Relaxed structures from a DFT study of these cases:
- an O vacancy with added SH near the interface of amorphous Al2O3 on amorphous InGaZnO4
- an O vacancy near the interface of amorphous Al2O3 on amorphous InGaZnO4

They can include metastable forms and reference structures, such as a clean host or a free molecule. Learned potentials proposed many of the starting structures, and made any amorphous part.

A periodic cell (Al52Ga20HIn20O157SZn20, charge +2, net moment 1 μB), relaxed in HSE06:
271
Lattice="11 0 0 0 11 0 0 0 25.6374" pbc="T T T"
O 7.569 9.466 0.234
O 0.248 9.906 0.241
Ga 8.289 3.754 0.326
In 2.581 3.951 0.509
O 5.67 7.19 0.62
Zn 6.93 0.236 0.67
Zn 3.535 0.545 0.672
Ga 5.68 5.312 1.064
O 8.982 5.319 1.099
In 3.563 7.516 1.064
O 1.385 7.714 1.131
In 9.399 9.075 1.055
O 5.846 3.229 1.172
In 10.955 6.131 1.174
O 3.83 5.394 1.31
O 3.068 2.206 1.643
O 9.081 2.664 1.608
Zn 10.988 2.879 1.628
O 3.333 9.816 1.59
O 0.4 0.951 1.741
Zn 1.456 9.657 1.821
O 0.924 4.457 2.197
O 5.819 0.285 2.344
O 9.657 7.542 2.52
O 8.792 10.588 2.463
Ga 5.797 2.111 2.559
O 6.376 5.573 2.843
Zn 8.447 5.811 2.945
Ga 10.358 0.292 3.083
O 4.297 7.71 3.062
Ga 2.85 2.017 3.437
Zn 8.846 2.861 3.504
O 0.403 9.729 3.49
In 4.275 9.886 3.455
O 1.05 6.697 3.698
O 7.151 2.077 3.809
O 4.6 2.681 3.875
Zn 4.974 4.69 3.941
Ga 10.757 7.978 3.939
Ga 1.347 4.86 3.977
In 7.367 10.916 4.102
O 2.931 0.358 4.164
Zn 2.869 7.109 4.215
In 6.024 7.331 4.243
O 9.337 4.53 4.263
O 1.665 3.002 4.386
O 6.014 9.392 4.437
O 10.125 1.459 4.49
O 3.207 5.19 4.575
O 7.917 6.884 4.925
Zn 1.604 10.19 5.013
O 2.942 8.817 5.095
O 8.772 10.062 5.425
Ga 5.731 2.431 5.469
O 6.166 4.242 5.5
Zn 0.136 2.949 5.662
O 10.646 8.111 5.738
O 6.636 0.929 5.933
O 0.857 4.896 5.903
In 8.247 5 5.922
O 5.111 6.836 6.104
In 9.793 0.506 6.442
In 2.801 4.027 6.368
In 8.65 8.216 6.461
O 4.184 2.333 6.583
Zn 0.264 6.531 6.699
O 0.859 10.732 6.732
In 3.906 8.303 6.836
Zn 2.779 0.956 7.052
O 9.78 2.567 7.078
O 1.519 2.523 7.191
O 4.181 10.398 7.249
Zn 5.636 5.333 7.307
O 9.355 6.309 7.337
O 1.762 7.651 7.623
In 6.375 10.844 7.612
O 7.447 4.356 7.736
O 7.049 8.844 7.653
Ga 0.933 9.304 7.926
O 4.008 4.491 8.008
O 8.465 0.389 8.1
In 8.091 2.51 8.495
Ga 4.429 2.723 8.566
O 6.084 1.862 8.704
O 10.246 9.11 8.659
In 0.2 3.004 8.759
O 4.192 8.285 8.934
Zn 8.471 5.518 8.978
O 3.37 1.183 9.092
Ga 3.89 10.218 9.118
O 6.098 6.075 9.236
In 6.279 8.135 9.417
O 2.039 9.819 9.364
Zn 2.434 7.315 9.479
O 10.95 1.18 9.723
O 9.374 3.769 9.701
O 5.696 10.29 9.754
In 9.427 10.843 9.899
O 1.589 3.938 9.981
O 8.43 7.221 10.044
Zn 1.711 0.582 10.1
Ga 10.14 7.941 10.112
O 4.498 3.461 10.433
O 0.606 6.894 10.374
Ga 5.023 5.245 10.473
Zn 6.147 1.122 10.561
O 8.094 1.338 10.562
O 3.587 6.417 10.794
Ga 2.808 3.116 11.174
O 9.887 9.366 11.314
In 0.89 5.217 11.549
O 2.2 1.466 11.726
In 9.213 2.638 11.694
Zn 7.663 6.846 11.777
O 6.07 5.598 12.01
Ga 4.195 7.647 12.006
O 3.353 9.348 12.019
O 5.904 8.361 12.069
O 5.217 1.188 12.232
O 10.939 3.469 12.289
O 8.569 5.175 12.412
O 2.541 4.323 12.538
Zn 4.954 10.342 12.58
O 10.091 0.877 12.837
H 9.345 5.408 12.94
Ga 0.917 1.24 13.01
O 7.433 2.91 12.952
Ga 9.832 9.102 13.139
Al 6.997 4.708 13.292
O 8.32 7.982 13.256
O 0.527 8.225 13.438
Ga 2.152 9.154 13.394
Ga 5.742 2.236 13.597
Zn 3.854 5.101 13.617
O 0.123 5.581 13.58
O 3.503 7.076 13.563
Ga 6.665 8.442 13.894
O 5.421 4.006 13.967
O 1.492 10.768 13.99
Al 0.108 3.88 14.069
O 6.227 10.206 14.119
O 0.965 2.394 14.404
Al 0.477 6.901 14.644
S 8.915 3.239 14.673
O 7.315 5.692 14.841
O 9.571 9.872 14.767
In 9.543 0.893 14.981
O 3.05 9.145 15.064
O 5.37 1.548 15.305
O 5.664 7.632 15.298
Al 3.626 7.469 15.391
O 4.069 5.7 15.624
O 1.894 6.678 15.598
O 10.128 7.177 15.708
Al 1.981 10.412 15.738
Al 6.179 10.992 15.695
O 3.012 3.42 15.879
Al 5.796 5.656 15.86
O 0.525 4.215 15.995
Al 8.492 6.478 16.037
O 7.815 0.36 16.246
Al 1.391 2.498 16.153
Al 2.395 5.056 16.184
Al 9.845 8.892 16.258
O 2.275 1 16.352
Al 4.575 2.778 16.418
O 8.124 8.26 16.351
O 0.507 9.624 16.425
O 10.593 1.843 16.657
O 5.795 4.053 16.752
O 5.494 9.79 16.799
Al 9.788 3.497 16.906
Al 6.467 8.236 16.941
O 8.857 5.061 17.077
O 6.698 6.368 17.321
O 3.883 7.685 17.34
O 8.104 2.75 17.496
Al 7.278 4.261 17.665
O 2.735 10.149 17.68
Al 7.888 1.08 17.866
O 4.323 1.927 17.925
O 2.41 5.241 17.921
Al 4.2 9.316 17.901
O 1.551 2.606 18.113
Al 1.013 9.57 18.128
Al 2.653 1.062 18.183
Al 2.721 6.882 18.434
O 10.144 9.056 18.487
O 10.323 3.505 18.631
O 1.349 7.936 18.626
O 6.462 0.468 18.682
Al 10.896 1.749 18.703
O 6.67 8.461 18.715
O 9.34 0.743 18.795
Al 1.125 4.295 18.777
O 0.892 0.189 18.863
O 0.058 5.726 18.924
Al 7.176 6.761 19.152
O 7.472 4.761 19.349
Al 9.417 5.049 19.336
O 8.914 6.832 19.335
Al 10.673 7.412 19.305
Al 5.126 1.488 19.496
O 4.53 9.329 19.672
Al 9.471 10.233 19.675
Al 6.357 9.928 19.844
O 3.368 0.866 19.885
O 3.451 6.712 20.015
O 1.86 4.247 20.43
O 5.926 6.363 20.353
O 0.46 1.898 20.481
O 5.992 2.793 20.461
O 7.988 10.103 20.518
Al 0.958 0.178 20.757
Al 6.128 4.61 20.834
Al 4.838 7.741 20.795
O 5.572 0.34 20.913
O 2.054 9.754 20.863
O 9.755 4.707 21.023
O 0.092 7.454 21.027
Al 3.747 10.451 20.982
Al 2.941 5.469 21.149
O 10.444 10.318 21.09
Al 1.283 2.977 21.542
O 6.192 8.762 21.471
O 4.366 4.542 21.672
Al 6.599 1.651 21.839
Al 1.645 8.174 21.806
Al 0.052 5.775 21.887
O 3.597 8.271 22.023
O 1.814 6.297 22.215
Al 7.58 9.597 22.166
O 8.251 2.343 22.274
O 7.167 4.854 22.328
O 2.68 2.429 22.532
Al 8.844 4.194 22.457
O 0.973 0.459 22.553
O 0.443 3.984 22.68
O 3.852 10.931 22.773
Al 4.134 3.333 22.944
Al 10.584 10.225 22.897
O 6.993 0.095 23.017
O 9.05 9.066 23.009
O 5.597 2.365 23.141
O 9.773 5.93 23.144
Al 2.446 0.828 23.329
O 0.749 8.854 23.291
O 5.016 6.467 23.552
Al 4.137 7.935 23.648
Al 6.556 5.773 23.726
Al 5.345 10.852 23.742
Al 9.266 7.458 23.795
Al 8.689 1.714 23.889
O 9.976 0.519 24.191
O 9.301 3.535 24.224
O 7.562 7.174 24.195
O 5.359 9.143 24.245
Al 0.086 3.925 24.366
O 4.06 3.472 24.699
O 2.819 8.058 24.772
O 2.122 0.512 24.98
Al 5.709 2.638 25.037
Al 1.03 8.393 25.027
O 6.686 4.624 25.109
O 5.189 0.81 25.238
O 7.491 1.953 25.19
O 0.997 5.123 25.247
O 10.262 7.658 25.246
Al 6.546 8.233 25.198
O 0.563 2.554 25.345
Al 0.419 0.733 25.509

A periodic cell (Al52Ga20HIn20O157SZn20, charge +2, net moment 1 μB), relaxed in HSE06:
271
Lattice="11 0 0 0 11 0 0 0 25.6374" pbc="T T T"
O 7.56 9.45 0.232
O 0.261 9.902 0.206
Ga 8.312 3.728 0.285
In 2.584 3.945 0.477
O 5.671 7.177 0.623
Zn 6.964 0.229 0.724
Zn 3.566 0.564 0.699
Ga 5.688 5.298 1.041
In 9.399 9.081 1.015
O 8.968 5.313 1.053
In 10.936 6.131 1.14
In 3.569 7.491 1.089
O 1.394 7.712 1.145
O 5.843 3.242 1.164
O 3.836 5.371 1.328
O 9.103 2.678 1.611
Zn 0.011 2.904 1.619
O 0.392 0.96 1.711
O 3.075 2.216 1.682
O 3.283 9.909 1.711
Zn 1.416 9.659 1.806
O 0.903 4.513 2.188
O 5.791 0.325 2.391
O 8.71 10.63 2.394
O 9.609 7.548 2.5
Ga 5.75 2.156 2.564
O 6.363 5.61 2.835
Zn 8.405 5.824 2.876
Ga 10.275 0.343 3.003
O 4.257 7.732 3.084
O 0.307 9.757 3.442
Ga 2.825 2.074 3.469
Zn 8.822 2.932 3.487
In 4.184 9.93 3.56
O 7.113 2.166 3.817
O 1.009 6.743 3.762
O 4.571 2.745 3.891
Zn 4.927 4.756 3.909
Ga 10.675 7.999 3.931
Ga 1.308 4.907 3.977
In 7.288 10.962 4.077
O 9.302 4.616 4.237
O 1.57 3.051 4.313
Zn 2.836 7.149 4.259
In 5.986 7.384 4.258
O 2.892 0.502 4.441
O 10.054 1.498 4.419
O 5.935 9.446 4.497
O 3.167 5.218 4.599
O 7.858 6.976 4.98
Zn 1.442 10.186 4.983
O 2.872 8.903 5.077
Ga 5.772 2.542 5.448
O 8.667 10.093 5.392
O 6.149 4.361 5.488
Zn 0.141 2.95 5.627
O 10.583 8.182 5.729
O 6.595 0.993 5.924
O 0.843 4.931 5.949
In 8.233 5.09 5.908
O 4.988 6.922 6.091
In 9.669 0.579 6.351
In 2.783 4.146 6.443
In 8.595 8.292 6.51
Zn 2.894 1.004 6.576
O 4.221 2.489 6.593
O 0.656 10.786 6.647
Zn 0.242 6.595 6.684
In 3.814 8.395 6.865
O 9.775 2.617 7.011
O 1.574 2.487 7.087
O 4.122 10.516 7.213
Zn 5.627 5.46 7.287
O 9.35 6.38 7.339
O 1.7 7.789 7.531
In 6.337 10.9 7.609
O 7.416 4.461 7.735
O 7.025 8.91 7.748
Ga 0.74 9.366 7.804
O 8.411 0.493 8.06
O 4.016 4.584 8.099
In 8.065 2.598 8.452
Ga 4.393 2.725 8.555
O 10.053 9.15 8.586
O 6.075 1.924 8.67
In 0.252 3 8.657
Zn 8.537 5.534 8.955
O 4.108 8.465 8.96
Ga 3.822 10.389 9.095
O 3.329 1.253 9.223
O 5.873 6.225 9.185
O 1.887 9.881 9.249
Zn 2.24 7.809 9.511
In 6.197 8.244 9.531
O 9.443 3.801 9.557
O 5.659 10.415 9.728
O 10.814 1.282 9.814
O 1.759 3.875 9.798
In 9.306 10.867 9.835
Ga 9.897 7.954 10.045
Zn 1.568 0.562 10.102
Ga 4.586 5.314 10.114
O 8.271 7.087 10.145
O 0.438 7.035 10.151
O 4.494 3.464 10.391
Zn 6.117 1.244 10.549
O 8.073 1.431 10.583
O 3.123 6.457 10.645
Ga 2.841 2.942 11.074
In 1.235 5.452 11.17
O 9.713 9.38 11.256
In 9.513 2.569 11.483
O 2.131 1.383 11.719
Zn 7.258 6.482 11.796
O 0.071 3.755 11.859
O 5.315 5.89 11.874
Ga 4.187 7.487 11.935
O 5.883 8.428 11.939
O 3.34 9.28 11.874
O 5.203 1.143 12.212
O 8.132 4.687 12.241
H 9.052 4.963 12.355
Zn 4.968 10.266 12.383
O 2.636 4.154 12.505
O 10.22 1.108 12.868
Ga 9.766 8.877 13.037
Ga 1.045 1.126 13.173
O 8.249 7.724 13.151
O 0.728 5.672 13.321
Al 0.956 3.952 13.36
Zn 4.218 4.956 13.372
O 0.525 8.251 13.401
Ga 2.283 9.025 13.382
O 3.32 7.232 13.512
Ga 5.847 1.977 13.67
O 7.709 2.211 13.772
O 5.761 3.815 13.75
Ga 6.677 8.419 13.804
Al 7.543 4.052 13.877
O 1.571 10.65 14.022
O 6.217 10.163 14.08
O 1.312 2.548 14.284
Al 0.652 6.866 14.54
O 9.472 9.874 14.534
S 9.788 3.966 14.56
In 9.191 0.983 14.74
O 7.429 5.486 14.994
O 3.09 9.107 15.137
O 5.766 7.559 15.242
O 5.294 1.425 15.375
O 4.153 5.625 15.381
Al 3.638 7.409 15.354
O 10.18 7.113 15.47
O 1.948 6.621 15.674
Al 6.152 10.896 15.694
Al 1.969 10.329 15.782
O 3.094 3.362 15.93
Al 5.838 5.655 15.877
Al 9.859 8.864 15.947
Al 8.63 6.393 16.043
Al 1.416 2.493 16.117
O 7.803 0.265 16.218
O 10.499 1.934 16.161
Al 2.511 5.003 16.238
O 8.235 8.169 16.345
O 2.186 0.941 16.368
O 0.432 9.568 16.427
Al 4.604 2.694 16.485
O 0.777 4.189 16.566
O 5.799 4.019 16.75
O 5.532 9.694 16.807
Al 9.907 3.53 16.851
Al 6.561 8.185 16.947
O 8.933 5.07 17.207
O 8.133 2.722 17.26
O 3.953 7.602 17.307
O 6.698 6.344 17.355
Al 7.32 4.217 17.642
O 2.706 10.073 17.678
Al 7.935 1.071 17.802
Al 4.197 9.248 17.871
O 4.292 1.839 17.97
O 2.657 5.192 17.977
Al 2.614 0.967 18.216
O 1.506 2.446 18.193
Al 0.945 9.495 18.162
Al 2.79 6.851 18.441
O 10.274 3.385 18.63
Al 1.175 4.267 18.552
O 1.388 7.861 18.598
O 6.513 0.472 18.663
O 9.392 0.735 18.748
O 6.788 8.446 18.715
O 10.22 9.006 18.688
O 0.887 0.12 18.938
Al 10.933 1.736 18.925
O 0.098 5.66 18.897
Al 7.226 6.729 19.161
O 7.477 4.659 19.344
Al 9.459 4.974 19.309
Al 10.705 7.345 19.328
O 8.95 6.748 19.386
Al 5.122 1.415 19.514
O 4.582 9.273 19.64
Al 9.514 10.241 19.715
Al 6.41 9.903 19.817
O 3.363 0.761 19.927
O 3.495 6.728 20.04
O 1.88 4.218 20.346
O 5.97 6.325 20.346
O 5.982 2.735 20.47
O 8.013 10.152 20.535
O 0.475 1.828 20.626
Al 1.008 0.098 20.826
Al 6.155 4.559 20.798
Al 4.896 7.706 20.798
O 5.602 0.276 20.91
O 2.064 9.657 20.873
O 9.791 4.641 21.017
O 0.128 7.377 21.045
Al 3.771 10.335 21.014
Al 2.967 5.421 21.086
O 10.443 10.338 21.162
Al 1.357 2.998 21.511
O 6.26 8.72 21.459
O 4.393 4.513 21.651
Al 6.608 1.608 21.827
Al 1.671 8.101 21.805
Al 0.099 5.715 21.877
O 3.672 8.306 22.026
O 1.887 6.256 22.203
Al 7.618 9.589 22.163
O 8.257 2.31 22.257
O 7.183 4.818 22.309
Al 8.849 4.144 22.426
O 2.715 2.397 22.52
O 1.049 0.332 22.627
O 0.533 3.988 22.672
O 3.901 10.907 22.798
Al 4.162 3.311 22.927
Al 10.615 10.177 22.937
O 7.034 0.083 23.04
O 9.068 9.036 23.034
O 5.616 2.328 23.148
O 9.821 5.883 23.151
Al 2.505 0.811 23.35
O 0.758 8.764 23.297
O 5.041 6.46 23.559
Al 6.576 5.747 23.697
Al 4.168 7.932 23.654
Al 9.298 7.415 23.782
Al 5.386 10.842 23.769
Al 8.686 1.67 23.868
O 9.997 0.513 24.2
O 9.328 3.5 24.193
O 7.592 7.132 24.201
Al 0.102 3.944 24.337
O 5.391 9.13 24.253
O 4.074 3.455 24.689
O 2.86 8.067 24.803
O 2.167 0.541 25.012
Al 5.732 2.632 25.029
Al 1.056 8.365 25.026
O 6.689 4.594 25.082
O 7.515 1.951 25.197
O 1.012 5.14 25.231
Al 6.565 8.198 25.187
O 5.225 0.799 25.273
O 0.601 2.582 25.339
O 10.271 7.641 25.254
Al 0.444 0.749 25.481

A periodic cell (Al52Ga20HIn20O157SZn20, charge +1), relaxed in HSE06:
271
Lattice="11 0 0 0 11 0 0 0 25.6374" pbc="T T T"
O 7.572 9.461 0.231
O 0.25 9.899 0.239
Ga 8.294 3.752 0.324
In 2.58 3.947 0.505
O 5.681 7.189 0.634
Zn 6.922 0.228 0.662
Zn 3.535 0.541 0.669
Ga 5.682 5.307 1.07
O 8.983 5.318 1.102
In 3.566 7.512 1.065
O 1.385 7.707 1.125
In 9.402 9.068 1.058
O 5.839 3.219 1.175
In 10.957 6.124 1.17
O 3.831 5.392 1.298
O 3.06 2.201 1.638
O 9.083 2.665 1.61
Zn 10.991 2.871 1.627
O 3.34 9.804 1.579
O 0.396 0.943 1.738
Zn 1.463 9.649 1.82
O 0.927 4.452 2.191
O 5.819 0.276 2.333
O 9.666 7.533 2.521
O 8.805 10.571 2.473
Ga 5.814 2.1 2.564
O 6.38 5.559 2.848
Zn 8.454 5.8 2.956
Ga 10.371 0.278 3.094
O 4.304 7.699 3.062
Ga 2.857 2.01 3.435
In 4.29 9.874 3.446
Zn 8.86 2.848 3.512
O 0.419 9.717 3.492
O 1.069 6.691 3.689
O 7.169 2.052 3.809
O 4.609 2.663 3.876
Ga 10.769 7.966 3.94
Zn 4.992 4.671 3.961
Ga 1.359 4.853 3.973
O 2.932 0.339 4.133
In 7.386 10.903 4.12
Zn 2.884 7.098 4.229
O 9.34 4.521 4.267
In 6.031 7.315 4.254
O 1.666 2.994 4.378
O 6.035 9.374 4.415
O 10.137 1.45 4.495
O 3.219 5.176 4.571
O 7.924 6.87 4.938
Zn 1.626 10.177 5.019
O 2.965 8.807 5.102
O 8.796 10.061 5.441
Ga 5.72 2.41 5.488
O 6.179 4.215 5.507
Zn 0.142 2.952 5.671
O 10.654 8.095 5.735
O 6.606 0.894 5.929
O 0.868 4.9 5.894
In 8.262 4.983 5.94
O 5.112 6.82 6.11
In 2.805 4.023 6.375
In 9.814 0.51 6.469
In 8.664 8.211 6.479
O 4.173 2.321 6.59
Zn 0.276 6.528 6.717
O 0.881 10.721 6.733
In 3.92 8.299 6.854
Zn 2.764 0.953 7.089
O 9.767 2.582 7.069
O 1.512 2.534 7.193
Zn 5.651 5.334 7.338
O 9.369 6.3 7.348
O 4.183 10.391 7.261
O 1.771 7.646 7.634
In 6.387 10.844 7.642
O 7.05 8.83 7.659
O 7.449 4.359 7.75
Ga 0.942 9.303 7.946
O 4.015 4.486 8.003
O 8.467 0.386 8.097
In 8.1 2.51 8.529
Ga 4.436 2.723 8.581
O 6.09 1.869 8.719
O 10.25 9.091 8.658
In 0.191 3.002 8.779
O 4.212 8.277 8.944
Zn 8.485 5.515 9.001
O 3.375 1.179 9.097
Ga 3.911 10.21 9.134
O 6.111 6.068 9.267
In 6.296 8.136 9.446
O 2.06 9.795 9.377
Zn 2.436 7.314 9.502
O 10.995 1.1 9.562
O 9.381 3.779 9.711
O 5.717 10.3 9.757
In 9.438 10.851 9.913
O 1.582 3.937 9.989
Zn 1.723 0.56 10.107
O 8.432 7.228 10.062
Ga 10.147 7.94 10.131
O 4.49 3.466 10.435
O 0.602 6.877 10.39
O 8.123 1.335 10.545
Ga 5.038 5.243 10.514
Zn 6.166 1.169 10.614
O 3.592 6.411 10.797
Ga 2.804 3.112 11.178
O 9.918 9.378 11.319
In 0.864 5.188 11.572
O 2.147 1.478 11.714
In 9.085 2.695 11.805
Zn 7.658 6.85 11.802
Ga 4.206 7.629 12.017
O 3.34 9.324 12.004
O 6.027 5.653 12.07
O 5.902 8.38 12.057
O 5.1 1.165 12.209
O 10.902 3.445 12.308
O 8.569 5.182 12.407
O 2.551 4.319 12.537
O 7.157 2.986 12.577
Zn 4.934 10.328 12.581
O 10.041 0.878 12.837
Ga 0.864 1.265 13.001
H 9.329 5.418 12.959
O 8.328 8.018 13.247
Ga 9.835 9.148 13.154
Al 7.002 4.665 13.286
Ga 2.14 9.147 13.379
Ga 5.712 2.27 13.513
O 0.511 8.23 13.452
Zn 3.857 5.103 13.627
O 0.129 5.575 13.597
O 3.481 7.078 13.566
Ga 6.67 8.449 13.893
O 1.471 10.771 13.955
Al 0.068 3.876 14.112
O 5.427 4.035 14.068
O 6.234 10.214 14.101
O 0.951 2.391 14.415
S 8.926 3.307 14.732
Al 0.47 6.904 14.658
O 7.327 5.718 14.837
O 9.569 9.914 14.785
In 9.513 0.952 14.993
O 3.044 9.16 15.05
O 5.378 1.56 15.249
O 5.652 7.649 15.28
Al 3.621 7.48 15.39
O 4.062 5.717 15.638
O 1.89 6.696 15.614
Al 6.174 0.01 15.668
O 10.118 7.182 15.721
Al 1.961 10.427 15.697
Al 5.796 5.617 15.821
O 3.032 3.42 15.87
O 0.592 4.23 16.015
Al 8.478 6.48 16.061
Al 1.409 2.504 16.155
Al 2.389 5.053 16.181
O 7.798 0.377 16.25
O 2.287 0.997 16.334
Al 9.837 8.905 16.258
Al 4.598 2.775 16.379
O 8.115 8.274 16.352
O 0.517 9.621 16.414
O 10.623 1.823 16.698
O 5.795 4.052 16.77
O 5.494 9.808 16.785
Al 9.768 3.479 16.863
Al 6.45 8.237 16.921
O 8.861 5.077 17.139
O 6.691 6.374 17.305
O 3.886 7.706 17.339
O 8.093 2.751 17.535
Al 7.272 4.263 17.677
O 2.743 10.166 17.696
Al 7.883 1.079 17.872
O 4.349 1.911 17.894
O 2.422 5.246 17.922
Al 4.209 9.335 17.896
O 1.582 2.603 18.115
Al 1.024 9.579 18.111
Al 2.672 1.067 18.162
Al 2.721 6.891 18.418
O 10.142 9.061 18.47
O 10.34 3.512 18.602
O 1.352 7.949 18.627
O 6.465 0.46 18.695
Al 10.901 1.748 18.668
O 6.649 8.464 18.706
O 9.335 0.743 18.799
Al 1.123 4.296 18.751
O 0.885 0.182 18.866
O 0.069 5.74 18.922
Al 7.168 6.765 19.139
Al 9.42 5.058 19.282
O 8.909 6.844 19.322
Al 10.671 7.423 19.291
O 7.449 4.778 19.357
Al 5.133 1.497 19.48
O 4.527 9.344 19.677
Al 9.475 10.233 19.666
Al 6.358 9.93 19.84
O 3.378 0.89 19.875
O 3.448 6.722 20.003
O 1.853 4.249 20.418
O 5.924 6.381 20.36
O 0.455 1.898 20.469
O 5.989 2.802 20.459
O 7.991 10.087 20.512
Al 0.949 0.181 20.748
Al 6.132 4.624 20.824
Al 4.828 7.753 20.784
O 5.573 0.351 20.916
O 2.065 9.77 20.875
O 9.742 4.72 20.989
O 0.087 7.471 21.017
Al 3.752 10.483 20.969
Al 2.934 5.473 21.13
O 10.442 10.314 21.088
Al 1.276 2.98 21.524
O 6.181 8.773 21.479
O 4.362 4.553 21.668
Al 6.594 1.661 21.833
Al 1.647 8.176 21.798
Al 0.04 5.781 21.851
O 3.59 8.244 22.029
O 1.799 6.291 22.197
Al 7.58 9.598 22.161
O 8.252 2.344 22.268
O 7.169 4.852 22.326
Al 8.853 4.197 22.435
O 2.672 2.436 22.528
O 0.965 0.464 22.551
O 0.414 3.971 22.662
O 3.849 10.934 22.77
Al 4.13 3.34 22.937
Al 10.584 10.224 22.892
O 6.995 0.097 23.017
O 9.047 9.065 23.009
O 5.597 2.375 23.139
O 9.771 5.932 23.123
Al 2.44 0.832 23.323
O 0.75 8.854 23.289
O 5.02 6.457 23.587
Al 4.138 7.923 23.649
Al 6.562 5.763 23.729
Al 5.344 10.845 23.734
Al 9.268 7.455 23.787
Al 8.685 1.713 23.884
O 9.971 0.516 24.191
O 9.296 3.536 24.222
O 7.567 7.166 24.197
O 5.359 9.138 24.246
Al 0.083 3.917 24.354
O 4.057 3.468 24.695
O 2.819 8.052 24.771
O 2.121 0.51 24.976
Al 5.706 2.635 25.036
Al 1.031 8.387 25.023
O 6.688 4.617 25.115
O 5.186 0.807 25.229
O 7.489 1.95 25.189
O 0.994 5.114 25.237
O 10.262 7.652 25.24
Al 6.547 8.225 25.197
O 0.558 2.548 25.34
Al 0.416 0.727 25.506
